Relaxed surfaces of ZrNi5Zn7 (Imm2)

Miller indices refer to the conventional cell with roughly a = 5.0 Å, b = 8.4 Å, c = 8.4 Å. A slab's termination, or an adsorbate's site, needn't be the most stable one. Unless it was free, the lattice is the bulk crystal's, which may come from another functional.

A (001) slab (15 Ni, 21 Zn and 3 Zr atoms), relaxed in r2SCAN with the first 21 atoms held:
39
Lattice="4.9113 0 0 0 8.3382 0 0 0 26.4132" pbc="T T F"
Zn 0 0 6.299
Zn 0 4.169 6.989
Zn 2.456 4.169 7.182
Ni 1.19 2.012 7.333
Ni 3.722 2.012 7.333
Ni 1.19 6.327 7.333
Ni 3.722 6.327 7.333
Ni 2.456 0 7.555
Zr 0 0 8.937
Zn 2.456 1.762 9.313
Zn 2.456 6.576 9.313
Zn 0 2.875 9.394
Zn 0 5.464 9.394
Zn 2.456 4.169 10.397
Zn 2.456 0 11.143
Ni 1.242 2.118 11.393
Ni 3.669 2.118 11.393
Ni 1.242 6.22 11.393
Ni 3.669 6.22 11.393
Ni 0 4.169 11.628
Zn 0 0 11.914
Zr 2.456 4.169 13.166
Zn 0 2.46 13.448
Zn 0 5.879 13.448
Zn 2.456 1.316 13.501
Zn 2.456 7.022 13.501
Zn 0 0 14.435
Zn 0 4.169 15.296
Ni 1.231 2.049 15.542
Ni 3.68 2.049 15.542
Ni 1.231 6.289 15.542
Ni 3.68 6.289 15.542
Ni 2.456 0 15.693
Zn 2.456 4.169 16.307
Zr 0 0 17.07
Zn 2.456 1.594 17.643
Zn 0 2.842 17.587
Zn 0 5.496 17.587
Zn 2.456 6.744 17.643

A (001) slab (15 Ni, 21 Zn and 3 Zr atoms), relaxed in r2SCAN with the first 19 atoms held:
39
Lattice="4.9113 0 0 0 8.3382 0 0 0 26.4132" pbc="T T F"
Zn 2.456 1.603 6.267
Zn 0 2.846 6.327
Zn 0 5.492 6.327
Zn 2.456 6.735 6.267
Zr 0 0 6.838
Zn 2.456 4.169 7.645
Ni 2.456 0 8.207
Ni 1.229 2.048 8.367
Ni 3.683 2.048 8.367
Ni 1.229 6.29 8.367
Ni 3.683 6.29 8.367
Zn 0 4.169 8.648
Zn 0 0 9.471
Zn 2.456 1.305 10.397
Zn 2.456 7.034 10.397
Zn 0 2.422 10.476
Zn 0 5.916 10.476
Zr 2.456 4.169 10.806
Zn 0 0 11.999
Ni 0 4.169 12.316
Ni 1.244 2.116 12.521
Ni 3.667 2.116 12.521
Ni 1.244 6.222 12.521
Ni 3.667 6.222 12.521
Zn 2.456 0 12.759
Zn 2.456 4.169 13.526
Zn 0 2.873 14.523
Zn 0 5.466 14.523
Zn 2.456 1.756 14.601
Zn 2.456 6.582 14.601
Zr 0 0 14.977
Ni 2.456 0 16.362
Ni 1.19 2.012 16.582
Ni 3.721 2.012 16.582
Ni 1.19 6.327 16.582
Ni 3.721 6.327 16.582
Zn 2.456 4.169 16.742
Zn 0 4.169 16.926
Zn 0 0 17.616

A (001) slab with H added as an adsorbate (1 H, 30 Ni, 42 Zn and 6 Zr atoms), relaxed in r2SCAN with the first 42 atoms held:
79
Lattice="4.9113 8.3382 0 -4.9113 8.3382 0 0 0 26.4132" pbc="T T F"
Zn 0 0 6.299
Zn 0 8.338 6.299
Zn 0 4.169 6.989
Zn 0 12.507 6.989
Zn -2.456 4.169 7.182
Zn 2.456 4.169 7.182
Ni -3.722 6.327 7.333
Ni -1.19 6.327 7.333
Ni 1.19 6.327 7.333
Ni 3.722 6.327 7.333
Ni -3.722 10.35 7.333
Ni -1.19 10.35 7.333
Ni 1.19 10.35 7.333
Ni 3.722 10.35 7.333
Ni -2.456 8.338 7.555
Ni 2.456 8.338 7.555
Zr 0 0 8.937
Zr 0 8.338 8.937
Zn -2.456 6.576 9.313
Zn 2.456 6.576 9.313
Zn -2.456 10.1 9.313
Zn 2.456 10.1 9.313
Zn 0 2.875 9.394
Zn 0 5.464 9.394
Zn 0 11.213 9.394
Zn 0 13.802 9.394
Zn -2.456 4.169 10.397
Zn 2.456 4.169 10.397
Zn -2.456 8.338 11.143
Zn 2.456 8.338 11.143
Ni -1.242 2.118 11.393
Ni 1.242 2.118 11.393
Ni -1.242 6.22 11.393
Ni 1.242 6.22 11.393
Ni -1.242 10.456 11.393
Ni 1.242 10.456 11.393
Ni -1.242 14.559 11.393
Ni 1.242 14.559 11.393
Ni 0 4.169 11.628
Ni 0 12.507 11.628
Zn 0 0 11.914
Zn 0 8.338 11.914
Zr -2.435 12.507 13.135
Zr 2.435 12.507 13.135
Zn 0 10.77 13.444
Zn 0 14.244 13.444
Zn 0 2.481 13.465
Zn 0 5.857 13.465
Zn -2.422 7.013 13.515
Zn 2.422 7.013 13.515
Zn -2.489 9.664 13.515
Zn 2.489 9.664 13.515
Zn 0 0.021 14.438
Zn 0 8.318 14.438
Zn 0 4.169 15.34
Zn 0 12.507 15.261
Ni -3.682 6.296 15.538
Ni 3.682 6.296 15.538
Ni -1.23 10.381 15.538
Ni 1.23 10.381 15.538
Ni -1.224 2.077 15.598
Ni 1.224 2.077 15.598
Ni -1.224 6.261 15.598
Ni 1.224 6.261 15.598
Ni -2.456 8.338 15.667
Ni 2.456 8.338 15.667
Zn -2.422 12.507 16.217
Zn 2.422 12.507 16.217
Zr 0 0.019 17.071
Zr 0 8.319 17.071
Zn -2.468 6.789 17.648
Zn 2.468 6.789 17.648
Zn -2.443 9.887 17.648
Zn 2.443 9.887 17.648
Zn 0 11.177 17.574
Zn 0 13.838 17.574
Zn 0 2.783 17.713
Zn 0 5.555 17.713
H 0 4.169 18.668

A (001) slab with H added as an adsorbate (1 H, 30 Ni, 42 Zn and 6 Zr atoms), relaxed in r2SCAN with the first 38 atoms held:
79
Lattice="4.9113 8.3382 0 -4.9113 8.3382 0 0 0 26.4132" pbc="T T F"
Zn 0 2.846 6.327
Zn 0 5.492 6.327
Zn -2.456 6.735 6.267
Zn 2.456 6.735 6.267
Zn -2.456 9.941 6.267
Zn 2.456 9.941 6.267
Zn 0 11.185 6.327
Zn 0 13.83 6.327
Zr 0 0 6.838
Zr 0 8.338 6.838
Zn -2.456 4.169 7.645
Zn 2.456 4.169 7.645
Ni -2.456 8.338 8.207
Ni 2.456 8.338 8.207
Ni -3.683 6.29 8.367
Ni -1.229 6.29 8.367
Ni 1.229 6.29 8.367
Ni 3.683 6.29 8.367
Ni -3.683 10.386 8.367
Ni -1.229 10.386 8.367
Ni 1.229 10.386 8.367
Ni 3.683 10.386 8.367
Zn 0 4.169 8.648
Zn 0 12.507 8.648
Zn 0 0 9.471
Zn 0 8.338 9.471
Zn -2.456 7.034 10.397
Zn 2.456 7.034 10.397
Zn -2.456 9.643 10.397
Zn 2.456 9.643 10.397
Zn 0 2.422 10.476
Zn 0 5.916 10.476
Zn 0 10.76 10.476
Zn 0 14.254 10.476
Zr -2.456 4.169 10.806
Zr 2.456 4.169 10.806
Zn 0 0 11.999
Zn 0 8.338 11.999
Ni -0.001 4.17 12.318
Ni 0.001 12.508 12.318
Ni -1.244 2.115 12.522
Ni 1.244 2.114 12.522
Ni -3.666 6.225 12.527
Ni -1.246 6.225 12.527
Ni 1.242 6.219 12.516
Ni -1.244 10.452 12.522
Ni 1.244 10.453 12.522
Ni -1.242 14.558 12.516
Zn -2.456 8.334 12.753
Zn 2.456 8.338 12.76
Zn -2.456 4.176 13.53
Zn -2.456 12.496 13.532
Zn 0.005 2.877 14.518
Zn -0.017 5.471 14.525
Zn -0.005 11.215 14.518
Zn 0.017 13.81 14.525
Zn -2.456 6.599 14.626
Zn 2.456 6.569 14.58
Zn -2.456 10.053 14.603
Zn 2.456 10.107 14.596
Zr 0.022 8.346 14.97
Zr 4.889 8.346 14.97
Ni 2.456 8.331 16.341
Ni -2.456 8.343 16.435
Ni -1.175 6.31 16.643
Ni 1.192 6.312 16.554
Ni -3.725 10.348 16.569
Ni -1.186 10.348 16.569
Ni 1.192 10.348 16.579
Ni 3.72 10.348 16.579
Ni -1.192 14.65 16.554
Ni 1.175 14.648 16.643
Zn -2.456 12.501 16.692
Zn 2.456 12.493 16.757
Zn 0.005 4.159 16.926
Zn -0.005 12.497 16.926
H -2.456 6.933 17.451
Zn 0.052 8.337 17.608
Zn 4.86 8.337 17.608

A (001) slab with H added as an adsorbate (1 H, 30 Ni, 42 Zn and 6 Zr atoms), relaxed in r2SCAN with the first 42 atoms held:
79
Lattice="4.9113 8.3382 0 -4.9113 8.3382 0 0 0 26.4132" pbc="T T F"
Zn 0 0 6.299
Zn 0 8.338 6.299
Zn 0 4.169 6.989
Zn 0 12.507 6.989
Zn -2.456 4.169 7.182
Zn 2.456 4.169 7.182
Ni -3.722 6.327 7.333
Ni -1.19 6.327 7.333
Ni 1.19 6.327 7.333
Ni 3.722 6.327 7.333
Ni -3.722 10.35 7.333
Ni -1.19 10.35 7.333
Ni 1.19 10.35 7.333
Ni 3.722 10.35 7.333
Ni -2.456 8.338 7.555
Ni 2.456 8.338 7.555
Zr 0 0 8.937
Zr 0 8.338 8.937
Zn -2.456 6.576 9.313
Zn 2.456 6.576 9.313
Zn -2.456 10.1 9.313
Zn 2.456 10.1 9.313
Zn 0 2.875 9.394
Zn 0 5.464 9.394
Zn 0 11.213 9.394
Zn 0 13.802 9.394
Zn -2.456 4.169 10.397
Zn 2.456 4.169 10.397
Zn -2.456 8.338 11.143
Zn 2.456 8.338 11.143
Ni -1.242 2.118 11.393
Ni 1.242 2.118 11.393
Ni -1.242 6.22 11.393
Ni 1.242 6.22 11.393
Ni -1.242 10.456 11.393
Ni 1.242 10.456 11.393
Ni -1.242 14.559 11.393
Ni 1.242 14.559 11.393
Ni 0 4.169 11.628
Ni 0 12.507 11.628
Zn 0 0 11.914
Zn 0 8.338 11.914
Zr -2.448 4.17 13.17
Zr -2.448 12.507 13.17
Zn 0.003 2.455 13.449
Zn 0.003 14.222 13.449
Zn 0.003 5.883 13.456
Zn -2.458 7.018 13.485
Zn 2.451 7.021 13.5
Zn -2.458 9.658 13.485
Zn 2.451 9.655 13.5
Zn 0.003 10.794 13.456
Zn -0.001 8.338 14.417
Zn 4.899 8.338 14.467
Zn 0.002 4.172 15.291
Zn 0.002 12.505 15.291
Ni -3.673 6.292 15.543
Ni 3.679 6.288 15.534
Ni -3.673 10.384 15.543
Ni 3.679 10.389 15.534
Ni -1.233 6.3 15.557
Ni 1.236 6.284 15.557
Ni -2.431 8.338 15.628
Ni -1.233 10.376 15.557
Ni 1.236 10.392 15.557
Ni 2.456 8.338 15.68
Zn -2.454 4.174 16.299
Zn -2.454 12.503 16.299
Zr 0.098 8.338 17.039
Zr -4.85 8.338 17.13
Zn -0.02 2.866 17.568
Zn -0.025 5.513 17.602
Zn 2.486 6.743 17.649
Zn -2.479 6.753 17.646
Zn -2.479 9.924 17.646
Zn 2.486 9.933 17.649
Zn -0.025 11.163 17.602
Zn -0.02 13.811 17.568
H -3.239 8.338 18.481

A (001) slab with O2H added as an adsorbate (1 H, 30 Ni, 2 O, 42 Zn and 6 Zr atoms), relaxed in r2SCAN with the first 42 atoms held:
81
Lattice="4.9113 8.3382 0 -4.9113 8.3382 0 0 0 26.4132" pbc="T T F"
Zn 0 0 6.299
Zn 0 8.338 6.299
Zn 0 4.169 6.989
Zn 0 12.507 6.989
Zn -2.456 4.169 7.182
Zn 2.456 4.169 7.182
Ni -3.722 6.327 7.333
Ni -1.19 6.327 7.333
Ni 1.19 6.327 7.333
Ni 3.722 6.327 7.333
Ni -3.722 10.35 7.333
Ni -1.19 10.35 7.333
Ni 1.19 10.35 7.333
Ni 3.722 10.35 7.333
Ni -2.456 8.338 7.555
Ni 2.456 8.338 7.555
Zr 0 0 8.937
Zr 0 8.338 8.937
Zn -2.456 6.576 9.313
Zn 2.456 6.576 9.313
Zn -2.456 10.1 9.313
Zn 2.456 10.1 9.313
Zn 0 2.875 9.394
Zn 0 5.464 9.394
Zn 0 11.213 9.394
Zn 0 13.802 9.394
Zn -2.456 4.169 10.397
Zn 2.456 4.169 10.397
Zn -2.456 8.338 11.143
Zn 2.456 8.338 11.143
Ni -1.242 2.118 11.393
Ni 1.242 2.118 11.393
Ni -1.242 6.22 11.393
Ni 1.242 6.22 11.393
Ni -1.242 10.456 11.393
Ni 1.242 10.456 11.393
Ni -1.242 14.559 11.393
Ni 1.242 14.559 11.393
Ni 0 4.169 11.628
Ni 0 12.507 11.628
Zn 0 0 11.914
Zn 0 8.338 11.914
Zr -2.457 12.504 13.172
Zr 2.439 12.518 13.183
Zn 0 2.438 13.445
Zn 0 5.893 13.427
Zn 0.003 10.776 13.427
Zn -0.01 14.258 13.447
Zn -2.498 7.037 13.496
Zn 2.483 7.038 13.499
Zn 2.469 9.633 13.491
Zn -2.499 9.651 13.5
Zn 0.06 8.339 14.402
Zn 4.846 8.341 14.607
Zn -0.026 4.187 15.286
Zn -0.025 12.493 15.259
Ni -1.238 6.314 15.475
Ni 1.231 6.278 15.501
Ni -1.238 10.382 15.475
Ni 1.231 10.399 15.521
Ni 3.638 10.442 15.505
Ni 1.202 2.078 15.568
Ni 3.651 6.242 15.562
Ni 1.208 14.607 15.552
Ni -2.522 8.347 15.677
Ni 2.475 8.337 15.774
Zn -2.454 4.191 16.279
Zn -2.46 12.491 16.269
Zr -0.073 8.34 17.01
Zr 4.795 8.424 17.363
Zn 0.037 3.001 17.598
Zn -0.083 5.534 17.606
Zn -2.427 6.74 17.58
Zn 2.256 6.681 17.638
Zn -2.401 9.957 17.575
Zn -0.053 11.143 17.605
Zn 0.115 13.685 17.554
Zn 2.295 9.983 17.665
O -0.85 1.464 18.558
O 4 6.834 18.725
H 4.012 6.923 19.686

A (001) slab with O2H added as an adsorbate (1 H, 30 Ni, 2 O, 42 Zn and 6 Zr atoms), relaxed in r2SCAN with the first 42 atoms held:
81
Lattice="4.9113 8.3382 0 -4.9113 8.3382 0 0 0 26.4132" pbc="T T F"
Zn 0 0 6.299
Zn 0 8.338 6.299
Zn 0 4.169 6.989
Zn 0 12.507 6.989
Zn -2.456 4.169 7.182
Zn 2.456 4.169 7.182
Ni -3.722 6.327 7.333
Ni -1.19 6.327 7.333
Ni 1.19 6.327 7.333
Ni 3.722 6.327 7.333
Ni -3.722 10.35 7.333
Ni -1.19 10.35 7.333
Ni 1.19 10.35 7.333
Ni 3.722 10.35 7.333
Ni -2.456 8.338 7.555
Ni 2.456 8.338 7.555
Zr 0 0 8.937
Zr 0 8.338 8.937
Zn -2.456 6.576 9.313
Zn 2.456 6.576 9.313
Zn -2.456 10.1 9.313
Zn 2.456 10.1 9.313
Zn 0 2.875 9.394
Zn 0 5.464 9.394
Zn 0 11.213 9.394
Zn 0 13.802 9.394
Zn -2.456 4.169 10.397
Zn 2.456 4.169 10.397
Zn -2.456 8.338 11.143
Zn 2.456 8.338 11.143
Ni -1.242 2.118 11.393
Ni 1.242 2.118 11.393
Ni -1.242 6.22 11.393
Ni 1.242 6.22 11.393
Ni -1.242 10.456 11.393
Ni 1.242 10.456 11.393
Ni -1.242 14.559 11.393
Ni 1.242 14.559 11.393
Ni 0 4.169 11.628
Ni 0 12.507 11.628
Zn 0 0 11.914
Zn 0 8.338 11.914
Zr -2.444 12.507 13.121
Zr 2.437 12.507 13.147
Zn -0.005 10.776 13.448
Zn -0.005 14.238 13.448
Zn 0.003 2.494 13.472
Zn 0.003 5.844 13.472
Zn -2.416 7.015 13.502
Zn 2.431 7.001 13.519
Zn -2.481 9.675 13.519
Zn 2.496 9.661 13.502
Zn -0.004 0.028 14.424
Zn -0.004 8.31 14.424
Zn 0.013 12.507 15.27
Zn -0.006 4.169 15.39
Ni -3.673 6.301 15.52
Ni 1.238 10.375 15.52
Ni -1.23 6.258 15.597
Ni 1.222 6.264 15.612
Ni 3.685 6.286 15.566
Ni -2.453 8.34 15.644
Ni 2.458 8.336 15.644
Ni -3.689 10.412 15.612
Ni -1.227 10.389 15.566
Ni 3.681 10.418 15.597
Zn -2.417 12.507 16.151
Zn 2.419 12.507 16.265
Zr -0.005 8.379 17.049
Zr -0.005 16.635 17.049
Zn 0.073 11.192 17.583
Zn 0.073 13.821 17.583
Zn -0.053 2.63 17.737
Zn -0.054 5.707 17.737
Zn -2.474 6.828 17.656
Zn 2.464 6.833 17.655
Zn -2.447 9.842 17.655
Zn 2.437 9.847 17.656
O 0.231 4.169 18.932
O 1.695 4.169 19.162
H 1.715 4.169 20.131

A (001) slab (10 Ni, 14 Zn and 2 Zr atoms), relaxed in RPBE with the first 12 atoms held:
26
Lattice="5.0342 0 0 0 8.5386 0 0 0 22.5138" pbc="T T F"
Zr 0 0 10.24
Zn 2.517 1.753 10.674
Zn 2.517 6.785 10.674
Zn 0 2.906 10.759
Zn 0 5.632 10.759
Zn 2.517 4.269 11.754
Zn 2.517 0 12.595
Ni 1.28 2.183 12.837
Ni 3.754 2.183 12.837
Ni 1.28 6.356 12.837
Ni 3.754 6.356 12.837
Ni 0 4.269 13.06
Zn 0 0 7.544
Zn 0 4.269 8.261
Zn 2.517 4.269 8.553
Ni 1.213 2.05 8.655
Ni 3.822 2.05 8.655
Ni 1.213 6.489 8.655
Ni 3.822 6.489 8.655
Ni 2.517 0 8.866
Zn 0 0 13.459
Zr 2.517 4.269 14.422
Zn 2.517 1.382 15
Zn 0 2.634 15.016
Zn 0 5.904 15.016
Zn 2.517 7.157 15

A (001) slab (10 Ni, 14 Zn and 2 Zr atoms), relaxed in RPBE with the first 13 atoms held:
26
Lattice="5.0342 0 0 0 8.5386 0 0 0 22.5138" pbc="T T F"
Zn 0 0 6.294
Zn 0 4.269 7.011
Zn 2.517 4.269 7.303
Ni 1.213 2.05 7.405
Ni 3.822 2.05 7.405
Ni 1.213 6.489 7.405
Ni 3.822 6.489 7.405
Ni 2.517 0 7.616
Zr 0 0 8.99
Zn 2.517 1.753 9.424
Zn 2.517 6.785 9.424
Zn 0 2.906 9.509
Zn 0 5.632 9.509
Zn 2.517 4.269 10.332
Zn 2.517 0 11.342
Ni 1.268 2.185 11.584
Ni 3.767 2.185 11.584
Ni 1.268 6.354 11.584
Ni 3.767 6.354 11.584
Ni 0 4.269 11.683
Zn 0 0 12.227
Zr 2.517 4.269 13.051
Zn 2.517 1.395 13.729
Zn 0 2.718 13.749
Zn 0 5.821 13.749
Zn 2.517 7.143 13.729

A (001) slab (10 Ni, 14 Zn and 2 Zr atoms), relaxed in RPBE with the first 13 atoms held:
26
Lattice="5.0342 0 0 0 8.5386 0 0 0 22.5138" pbc="T T F"
Zn 0 2.634 6.248
Zn 0 5.904 6.248
Zn 2.517 1.382 6.264
Zn 2.517 7.157 6.264
Zr 2.517 4.269 6.842
Zn 0 0 7.805
Ni 0 4.269 8.204
Ni 1.28 2.183 8.427
Ni 3.754 2.183 8.427
Ni 1.28 6.356 8.427
Ni 3.754 6.356 8.427
Zn 2.517 0 8.669
Zn 2.517 4.269 9.509
Zn 0 2.914 10.491
Zn 0 5.624 10.491
Zn 2.517 1.752 10.56
Zn 2.517 6.787 10.56
Zr 0 0 11.011
Ni 2.517 0 12.375
Ni 1.214 2.049 12.588
Ni 3.82 2.049 12.588
Ni 1.214 6.49 12.588
Ni 3.82 6.49 12.588
Zn 2.517 4.269 12.687
Zn 0 4.269 12.983
Zn 0 0 13.705
